Relaxed structures: amorphous Co68Nb20W12

A learned potential made each cell by melting and quenching, and DFT then relaxed it at 0 K.

A cell of the glass, with its volume free (Co68Nb20W12), relaxed in r2SCAN:
100
Lattice="10.8636 0 0 0 10.8636 0 0 0 10.8636" pbc="T T T"
W 9.344 5.186 0.143
Co 8.097 10.229 0.091
Co 10.033 2.76 0.367
Co 3.549 8.741 0.578
Nb 2.406 0.287 0.656
Co 3.508 4.374 0.778
Co 6.922 5.388 0.776
Co 0.095 6.944 0.757
W 8.036 1.578 1.211
Co 0.879 9.211 1.184
Nb 5.492 10.816 1.243
Co 10.353 0.405 1.351
Nb 1.469 2.892 1.448
Nb 5.737 3.239 1.457
W 9.389 8.815 1.57
Nb 6.684 7.931 1.72
Nb 2.341 6.478 1.775
Co 8.529 3.882 1.987
Co 0.006 4.725 2.176
Co 8.796 6.426 2.217
Co 3.667 2.032 2.449
Co 4.918 5.898 2.396
Co 4.403 8.273 2.592
Co 7.924 10.545 2.565
Co 3.63 10.613 2.917
Co 1.392 0.726 2.976
Co 10.011 2.17 3.027
Co 2.044 8.902 3.053
Co 3.216 4.446 3.274
W 7.007 5.203 3.393
Co 5.83 1.117 3.484
Nb 10.763 7.284 3.493
Co 10.393 10.124 3.517
Co 7.641 2.597 3.778
Co 8.221 8.512 3.807
Co 6.085 9.663 3.775
Co 5.195 3.35 4.025
Co 3.302 6.881 4.114
W 1.51 3.009 4.181
W 9.571 4.485 4.29
Co 1.182 5.494 4.261
Co 5.978 7.395 4.338
Co 3.985 9.194 4.733
Nb 8.123 0.285 4.901
Co 4.853 5.385 4.93
Co 1.891 10.369 4.945
Nb 3.639 1.345 5.114
Co 8.442 6.593 5.058
W 0.108 1.115 5.365
Co 7.194 4.243 5.618
Nb 1.676 8.038 5.64
Co 6.28 2.027 5.746
Nb 9.778 9.02 5.737
Co 5.578 10.631 5.848
Co 0.207 3.83 6.072
W 2.564 5.149 6.147
Co 7.068 8.733 6.124
W 8.898 2.51 6.341
Co 10.762 6.325 6.295
Co 6.593 6.251 6.511
Nb 4.445 7.474 6.511
Co 2.374 2.753 6.694
Nb 4.994 3.91 6.915
Co 8.948 4.985 7.013
W 3.409 9.966 7.179
Co 1.029 10.585 7.181
Co 9.544 0.184 7.284
Co 7.253 0.64 7.372
Co 8.642 7.297 7.442
Co 4.748 1.418 7.701
Co 0.208 2.077 7.747
Co 10.849 8.6 7.771
Co 2.118 6.935 7.871
Co 7.121 3.023 7.98
Co 0.871 4.539 8.105
Co 5.728 9.882 8.087
Co 4.58 5.889 8.385
Co 6.37 7.669 8.437
W 2.454 1.081 8.596
Nb 8.262 9.442 8.649
Co 9.634 3.745 8.894
Nb 7.275 5.43 8.935
Nb 10.526 6.527 9.004
Co 4.076 8.2 9.003
Nb 3.013 4.129 9.107
Co 8.753 1.552 9.169
Nb 1.789 9.012 9.513
Nb 10.687 0.24 9.662
Co 4.144 10.558 9.718
Nb 6.295 1.254 9.775
Co 5.444 3.845 9.779
Co 1.091 2.559 9.872
Co 2.539 6.526 10.13
Co 10.171 8.762 10.15
Co 7.716 3.366 10.44
Co 5.96 8.964 10.366
Co 8.095 7.384 10.49
Co 3.873 2.117 10.623
Co 0.965 4.811 10.685
W 4.996 6.519 10.729

A cell of the glass, with its volume free (Co68Nb20W12), relaxed in r2SCAN:
100
Lattice="10.8686 0 0 0 10.8686 0 0 0 10.8686" pbc="T T T"
Co 1.483 2.696 0.096
Co 4.829 9.556 0.157
Co 1.979 5.319 0.34
Co 8.888 6.501 0.273
Co 7.299 10.029 0.299
Nb 2.723 7.746 0.39
Co 4.613 5.474 0.49
W 9.634 9.027 0.534
Co 8.864 0.915 0.624
Nb 10.597 4.699 0.771
Nb 6.827 7.681 0.779
Nb 4.24 1.286 0.902
Nb 8.028 3.595 0.904
Co 3.375 3.553 1.138
Co 6.715 1.384 1.24
Co 0.345 7.226 1.159
Co 1.104 9.558 1.428
Co 10.514 2.269 1.54
Co 1.86 1.103 1.933
Co 5.584 3.618 1.945
Co 4.67 7.775 1.888
Co 3.312 9.852 2.111
Co 10.413 0.136 2.398
W 5.771 10.175 2.408
Co 1.464 3.7 2.473
Nb 3.382 5.688 2.685
Co 6.019 5.834 2.715
W 8.349 9.654 2.746
Nb 8.837 6.447 2.778
Co 2.234 7.956 2.945
W 8.451 1.685 3.14
Co 9.883 3.945 3.134
Co 0.701 5.862 3.099
Co 3.542 2.589 3.263
W 10.654 8.475 3.335
Co 5.901 1.775 3.414
Co 7.493 4.028 3.548
Co 6.771 7.982 3.495
Co 1.327 10.335 3.817
W 3.698 0.339 4.046
Nb 0.868 1.954 4.183
Co 5.211 3.955 4.231
Nb 4.574 8.301 4.366
Co 2.709 4.111 4.697
W 6.668 10.671 4.904
W 9.547 0.225 5.018
Co 9.512 2.791 5.129
Co 0.475 4.458 5.116
Co 8.884 5.129 5.093
Co 4.177 5.925 5.088
W 1.964 6.733 5.091
Nb 8.5 8.254 5.304
Co 2.535 9.038 5.278
Co 10.413 6.744 5.389
Nb 6.631 6.003 5.455
Co 5.004 1.681 5.668
Co 0.07 9.243 5.695
Nb 7.161 2.743 5.853
Co 1.605 0.201 6.149
Co 2.776 2.213 6.081
Co 6.245 8.745 6.426
Co 5.025 4.213 6.481
Co 0.352 2.218 6.836
Nb 4.149 10.352 6.802
Co 8.414 9.967 7.116
Co 8.932 1.543 7.208
Nb 2.579 4.509 7.216
Nb 4.424 7.2 7.235
Nb 9.745 4.169 7.291
Co 0.658 6.018 7.268
Co 6.558 0.606 7.432
Co 8.759 6.39 7.366
Nb 1.692 8.285 7.482
Co 10.125 8.16 7.596
Co 7.051 4.587 7.789
Nb 10.682 10.709 8.038
Nb 4.766 2.456 8.13
Co 6.839 6.919 8.428
Co 2.159 10.509 8.475
W 2.003 1.949 8.642
Co 4.936 5.158 8.733
Co 7.663 2.663 8.879
Nb 6.248 9.34 8.894
Co 0.814 4.315 9.14
Co 2.569 6.314 9.08
Co 3.527 8.824 9.106
Co 4.31 0.294 9.219
Co 8.519 0.184 9.315
Co 8.613 8.47 9.27
W 10.741 6.665 9.497
W 10.122 2.359 9.588
Co 9.06 4.713 9.574
Co 3.244 3.936 9.744
Co 6.36 1.046 9.908
Co 4.985 7.233 9.943
Co 0.844 8.925 9.877
Co 6.817 5.381 10.287
Co 5.578 3.31 10.483
Co 0.281 0.396 10.776
Co 2.579 10.562 10.751

A cell of the glass, with its volume free (Co68Nb20W12), relaxed in r2SCAN:
100
Lattice="10.8401 0 0 0 10.8401 0 0 0 10.8401" pbc="T T T"
Co 5.28 8.833 0.094
Co 7.661 10.347 0.26
Co 4.647 2.391 0.53
Co 9.666 3.545 0.488
Co 5.967 6.231 0.47
Co 9.646 6.245 0.472
Nb 0.783 7.972 0.525
Co 9.646 0.886 0.636
Co 2.755 9.346 0.69
Nb 7.419 2.199 0.927
Co 7.807 4.816 0.98
Co 0.76 2.167 1.212
Co 3.273 5.237 1.182
W 2.852 0.788 1.27
W 5.551 0.164 1.38
Nb 0.84 4.834 1.395
Co 0.562 10.552 1.578
W 5.359 4.211 1.971
Co 6.731 8.719 2.113
Co 2.823 3.073 2.185
Co 2.416 7.078 2.227
Nb 9.336 8.992 2.185
Co 4.815 6.713 2.386
Co 7.925 0.182 2.601
Co 10.793 7.063 2.619
W 4.227 9.062 2.619
Co 9.533 4.964 2.669
Nb 9.606 2.368 2.775
W 7.416 6.444 2.805
Co 5.977 1.909 3.117
Co 7.358 3.878 3.371
Nb 1.53 9.174 3.368
Co 3.91 0.631 3.517
Co 2.887 5.029 3.519
Co 0.783 3.665 3.595
Nb 1.486 1.263 3.805
Co 10.089 10.748 3.874
Co 6.08 10.358 3.953
W 4.083 2.949 4.318
Co 9.257 6.738 4.33
Co 3.331 7.294 4.418
Co 5.745 7.929 4.36
Nb 5.184 5.436 4.59
Nb 0.877 5.977 4.666
Nb 7.917 1.398 4.86
Nb 7.999 8.923 4.859
W 9.146 4.286 5.033
Co 10.609 8.526 4.953
Co 10.421 2.11 5.153
Nb 3.912 9.755 5.378
Co 5.484 1.213 5.471
Co 7.29 6.064 5.476
Co 1.851 3.446 5.602
Co 6.648 3.506 5.609
Co 1.173 10.37 5.647
Co 2.957 1.245 5.999
Co 3.051 5.42 6.123
W 9.643 10.608 6.3
Nb 1.939 8.06 6.436
Co 4.77 7.337 6.511
Co 6.147 9.465 6.484
Co 4.205 3.12 6.738
Nb 9.706 6.829 6.761
Co 10.792 4.063 6.856
Co 8.991 2.459 7.12
Co 7.358 0.392 7.191
Nb 0.69 1.47 7.318
Co 8.262 4.725 7.389
Nb 5.555 5.012 7.548
W 7.15 7.325 7.529
Co 1.041 6.15 7.649
Nb 4.81 0.568 7.715
Co 2.459 10.308 7.741
Co 6.655 2.622 7.761
Co 0.129 9.389 7.961
Co 8.563 9.149 8.065
W 2.252 4.016 8.168
Co 3.34 6.546 8.251
Co 4.223 8.859 8.297
Co 2.622 1.639 8.913
Nb 8.998 0.688 9.083
Co 4.608 2.711 9.072
Co 1.887 8.246 9.115
Co 6.413 9.725 9.069
W 10.296 4.821 9.181
Co 5.495 7.122 9.222
Co 10.215 7.375 9.227
Co 8.375 3.195 9.363
Co 7.792 5.687 9.47
Co 0.131 2.475 9.614
Co 6.377 1.234 9.738
W 4.171 4.967 9.923
Nb 1.102 10.813 9.92
Co 4.077 0.036 10.045
Co 1.623 5.883 10.01
Co 6.347 3.895 10.144
Co 9.835 9.442 10.419
Co 2.387 3.262 10.633
Nb 7.773 7.902 10.559
Co 3.531 7.302 10.748

A cell of the glass, with its volume free (Co68Nb20W12), relaxed in r2SCAN:
100
Lattice="10.8506 0 0 0 10.8506 0 0 0 10.8506" pbc="T T T"
Nb 1.382 9.66 0.114
Co 5.298 7.758 0.301
Co 8.073 0.487 0.501
Co 7.694 6.614 0.492
Co 6.697 4.644 0.644
Co 5.152 2.904 0.845
Co 1.058 2.992 0.776
Nb 4.17 5.2 0.841
Co 0.601 7.361 0.779
Co 5.809 0.598 1.171
Nb 3.175 1.128 1.217
Co 9.624 2.242 1.283
Nb 7.211 8.999 1.271
Nb 9.693 4.632 1.443
Nb 3.015 7.636 1.595
Co 9.644 10.312 1.732
Co 7.304 2.593 2.056
Co 1.359 5.214 2.152
Nb 9.573 7.324 2.225
Co 4.975 9.38 2.153
W 0.709 0.812 2.373
Co 2.946 3.465 2.42
Co 2.648 9.958 2.359
Co 0.557 9.02 2.63
Co 7.752 5.504 2.789
W 5.727 6.94 2.772
Co 5.594 4.207 2.881
Co 4.906 1.994 2.954
Co 0.3 3.185 3.189
Nb 7.234 0.34 3.408
Co 9.382 1.554 3.429
Co 3.681 5.692 3.427
Co 8.272 8.909 3.413
W 1.393 6.979 3.819
Co 2.461 1.734 3.961
Co 10.167 5.405 4
Co 3.605 8.189 4.018
Co 9.967 10.304 4.102
Nb 4.262 10.8 4.056
Nb 8.311 3.612 4.192
Co 6.118 8.889 4.421
Co 1.768 4.474 4.487
Co 1.604 10.034 4.523
Co 6.25 2.303 4.828
Co 10.242 8.09 4.797
Nb 8.053 6.855 4.922
Co 0.334 1.208 5.045
W 4.064 3.633 5.035
Co 6.273 4.965 4.984
Co 5.205 6.926 5.421
Co 2.944 6.326 5.655
Co 8.339 9.548 5.7
W 8.644 1.439 5.983
Nb 10.749 3.544 6.045
Co 0.358 6.074 6.046
W 6.337 0.139 6.147
Co 4.283 1.387 6.096
Co 2.034 2.466 6.111
W 4.061 9.211 6.273
Co 10.459 10.181 6.346
Co 8.737 4.899 6.462
Nb 1.427 8.373 6.475
W 2.187 0.219 6.878
W 6.738 3.524 7.015
Co 2.227 4.542 6.983
Co 4.718 4.893 7.062
Co 6.871 6.147 7.163
Nb 6.613 8.509 7.162
Co 0.128 1.386 7.586
Co 4.025 7.059 7.596
Nb 9.463 7.646 7.568
W 3.702 2.676 7.999
Co 1.805 6.477 7.988
Co 9.097 2.765 8.054
Co 6.383 1.497 8.209
Co 10.545 5.177 8.181
Co 4.443 10.821 8.183
W 8.654 10.756 8.237
Co 0.365 9.989 8.551
Co 2.646 9.14 8.656
Co 1.194 3.161 8.762
Co 8.061 4.981 8.977
Co 4.959 8.591 8.985
Co 3.369 5.047 9.081
Co 0.551 7.753 9.26
Co 2.35 0.797 9.417
Co 5.496 3.672 9.366
Nb 5.726 6.107 9.364
Co 7.489 7.935 9.408
W 6.516 10.342 9.741
Co 4.754 1.38 10.003
Co 9.979 3.74 10.033
Co 3.096 7.276 9.985
Co 9.609 6.339 10.136
Nb 10.564 1.155 10.188
Nb 7.62 2.554 10.184
Co 3.058 3.135 10.444
Nb 1.235 5.338 10.425
Nb 9.461 9.051 10.376
Co 3.984 9.878 10.753
